Relaxed crystal structures

Tm2Si2O7 (C2/m), relaxed in PBE:
{"group": "C2/m", "cell": {"a": 6.821, "b": 8.941, "c": 4.767, "beta": 102.16}, "sites": [["Tm", "4g", 0, 0.3082, 0], ["Si", "4i", 0.2196, 0, 0.4101], ["O", "2c", 0, 0, 0.5], ["O", "4i", 0.3842, 0, 0.7151], ["O", "8j", 0.2355, 0.1511, 0.2184]]}

Al2SiO4F2 (P21/m), relaxed in PBE:
{"group": "P2_1/m", "cell": {"a": 4.778, "b": 8.652, "c": 4.841, "beta": 113.16}, "sites": [["Al", "4f", 1.0233, 0.5864, 0.7566], ["Si", "2e", 0.3228, 0.25, 0.8775], ["O", "2e", 0.301, 0.75, 0.9657], ["O", "2e", 0.1868, 0.25, 0.5049], ["O", "4f", 0.1926, 0.4051, 0.9913], ["F", "4f", 0.2443, 0.5463, 0.5279]]}

SiBPO6 (Fdd2), relaxed in PBE:
{"group": "Fdd2", "cell": {"a": 6.539, "b": 6.511, "c": 20.864}, "sites": [["Si", "8a", 0, 0, 0], ["B", "8a", 0, 0, 0.3269], ["P", "8a", 0, 0, 0.6567], ["O", "16b", 0.1951, 0.9273, 0.0401], ["O", "16b", 0.1827, 0.9407, 0.369], ["O", "16b", 0.1828, 0.9392, 0.7007]]}

LiSiBO4 (I-4), relaxed in PBE:
{"group": "I-4", "cell": {"a": 4.367, "c": 7.12}, "sites": [["Si", "2a", 0, 0, 0], ["B", "2c", 0, 0.5, 0.25], ["Li", "2d", 0, 0.5, 0.75], ["O", "8g", 0.1554, 0.2643, 0.1326]]}
